Relaxed surfaces of Co3Pd5 (P4/mmm)

Miller indices refer to the conventional cell with roughly a = 2.7 Å, c = 15.2 Å. A slab's termination, or an adsorbate's site, needn't be the most stable one. Unless it was free, the lattice is the bulk crystal's, which may come from another functional.

A (001) slab (Co3Pd5, net moment 7.3 μB), relaxed in r2SCAN with the first 4 atoms held:
8
Lattice="2.7695 0 0 0 2.7695 0 0 0 26.4389" pbc="T T F"
Pd 0 0 5.921
Pd 1.385 1.385 7.858
Pd 0 0 9.845
Co 1.385 1.385 11.559
Co 0 0 12.948
Co 1.385 1.385 14.345
Pd 0 0 16.043
Pd 1.385 1.385 17.999

A (001) slab with H added as an adsorbate (Co15HPd25, net moment 35.7 μB), relaxed in r2SCAN with the first 20 atoms held:
41
Lattice="2.7695 5.5389 0 -5.5389 2.7695 0 0 0 26.4389" pbc="T T F"
Pd -1.385 1.385 5.943
Pd -4.154 4.154 5.943
Pd -1.385 4.154 5.943
Pd 1.385 4.154 5.943
Pd -1.385 6.924 5.943
Pd 0 0 7.899
Pd -2.769 2.769 7.899
Pd 0 2.769 7.899
Pd -2.769 5.539 7.899
Pd 0 5.539 7.899
Co -1.385 1.385 9.598
Co -4.154 4.154 9.598
Co -1.385 4.154 9.598
Co 1.385 4.154 9.598
Co -1.385 6.924 9.598
Co 0 0 10.989
Co -2.769 2.769 10.989
Co 0 2.769 10.989
Co -2.769 5.539 10.989
Co 0 5.539 10.989
Co -1.386 1.386 12.376
Co -4.153 4.153 12.376
Co -1.387 4.155 12.378
Co 1.385 4.154 12.374
Co -1.382 6.923 12.378
Pd -5.535 2.774 14.079
Pd -2.769 2.769 14.089
Pd -0.004 2.765 14.079
Pd -2.775 5.545 14.082
Pd 0.005 5.533 14.082
Pd -1.382 1.384 16.075
Pd -4.157 4.155 16.075
Pd -1.38 4.156 16.068
Pd 1.385 4.154 16.07
Pd -1.39 6.922 16.068
Pd -2.769 2.769 18.001
Pd -2.763 5.541 18.006
Pd -0.007 5.536 18.006
Pd 0.003 2.783 18.052
Pd -2.772 8.295 18.052
H 0 1.385 19.01

A (001) slab with H added as an adsorbate (Co15HPd25, net moment 35.6 μB), relaxed in r2SCAN with the first 20 atoms held:
41
Lattice="2.7695 5.5389 0 -5.5389 2.7695 0 0 0 26.4389" pbc="T T F"
Pd -1.385 1.385 5.943
Pd -4.154 4.154 5.943
Pd -1.385 4.154 5.943
Pd 1.385 4.154 5.943
Pd -1.385 6.924 5.943
Pd 0 0 7.899
Pd -2.769 2.769 7.899
Pd 0 2.769 7.899
Pd -2.769 5.539 7.899
Pd 0 5.539 7.899
Co -1.385 1.385 9.598
Co -4.154 4.154 9.598
Co -1.385 4.154 9.598
Co 1.385 4.154 9.598
Co -1.385 6.924 9.598
Co 0 0 10.989
Co -2.769 2.769 10.989
Co 0 2.769 10.989
Co -2.769 5.539 10.989
Co 0 5.539 10.989
Co -1.385 1.385 12.38
Co -4.153 4.157 12.377
Co -1.388 4.155 12.377
Co 1.388 4.153 12.377
Co -1.386 6.92 12.377
Pd -5.535 2.771 14.083
Pd -2.774 2.768 14.084
Pd -0.002 2.773 14.084
Pd -2.77 5.539 14.089
Pd 0.002 5.534 14.084
Pd -1.385 1.384 16.042
Pd -4.143 4.15 16.081
Pd 1.38 4.142 16.08
Pd -1.381 4.166 16.08
Pd -1.397 6.928 16.08
Pd -0.013 0.009 18.033
Pd -2.759 2.758 18.032
Pd -0.011 2.757 18.034
Pd -2.77 5.539 18.017
Pd 0.009 5.55 18.032
H -1.368 1.392 18.367

A (001) slab with S added as an adsorbate (Co15Pd25S, net moment 34.5 μB), relaxed in r2SCAN with the first 20 atoms held:
41
Lattice="2.7695 5.5389 0 -5.5389 2.7695 0 0 0 26.4389" pbc="T T F"
Pd -1.385 1.385 5.943
Pd -4.154 4.154 5.943
Pd -1.385 4.154 5.943
Pd 1.385 4.154 5.943
Pd -1.385 6.924 5.943
Pd 0 0 7.899
Pd -2.769 2.769 7.899
Pd 0 2.769 7.899
Pd -2.769 5.539 7.899
Pd 0 5.539 7.899
Co -1.385 1.385 9.598
Co -4.154 4.154 9.598
Co -1.385 4.154 9.598
Co 1.385 4.154 9.598
Co -1.385 6.924 9.598
Co 0 0 10.989
Co -2.769 2.769 10.989
Co 0 2.769 10.989
Co -2.769 5.539 10.989
Co 0 5.539 10.989
Co -1.385 1.385 12.377
Co -4.156 4.157 12.38
Co -1.387 4.152 12.38
Co 1.387 4.156 12.38
Co -1.383 6.921 12.38
Pd -5.532 2.776 14.085
Pd -2.777 2.763 14.085
Pd -0.007 2.777 14.085
Pd -2.769 5.539 14.087
Pd 0.007 5.532 14.085
Pd -1.385 1.385 16.041
Pd -4.134 4.145 16.083
Pd 1.376 4.134 16.083
Pd -1.376 4.174 16.083
Pd -1.405 6.933 16.083
Pd -2.769 5.539 18.037
Pd -2.782 2.801 18.068
Pd 0.032 2.782 18.068
Pd -0.032 5.527 18.068
Pd -2.757 8.277 18.068
S -1.385 1.385 19.197

A (001) slab with S added as an adsorbate (Co15Pd25S, net moment 36.1 μB), relaxed in r2SCAN with the first 20 atoms held:
41
Lattice="2.7695 5.5389 0 -5.5389 2.7695 0 0 0 26.4389" pbc="T T F"
Pd 0 0 5.921
Pd -2.769 2.769 5.921
Pd 0 2.769 5.921
Pd -2.769 5.539 5.921
Pd 0 5.539 5.921
Pd -1.385 1.385 7.858
Pd -4.154 4.154 7.858
Pd -1.385 4.154 7.858
Pd 1.385 4.154 7.858
Pd -1.385 6.924 7.858
Pd 0 0 9.845
Pd -2.769 2.769 9.845
Pd 0 2.769 9.845
Pd -2.769 5.539 9.845
Pd 0 5.539 9.845
Co -1.385 1.385 11.559
Co -4.154 4.154 11.559
Co -1.385 4.154 11.559
Co 1.385 4.154 11.559
Co -1.385 6.924 11.559
Co 0 0 12.947
Co -2.768 2.77 12.959
Co 0 2.771 12.959
Co -2.769 5.538 12.959
Co -0.001 5.539 12.959
Co -1.389 1.365 14.349
Co 1.405 4.15 14.349
Co -4.174 4.158 14.349
Co -1.385 4.154 14.34
Co -1.381 6.944 14.349
Pd 0 0 16.041
Pd -2.749 2.763 16.064
Pd 0.006 2.79 16.064
Pd -2.776 5.519 16.064
Pd -0.02 5.545 16.064
Pd -1.385 4.154 18.021
Pd -1.408 1.42 18.071
Pd 1.349 4.131 18.071
Pd -4.119 4.178 18.071
Pd -1.361 6.888 18.071
S 0 0 19.196
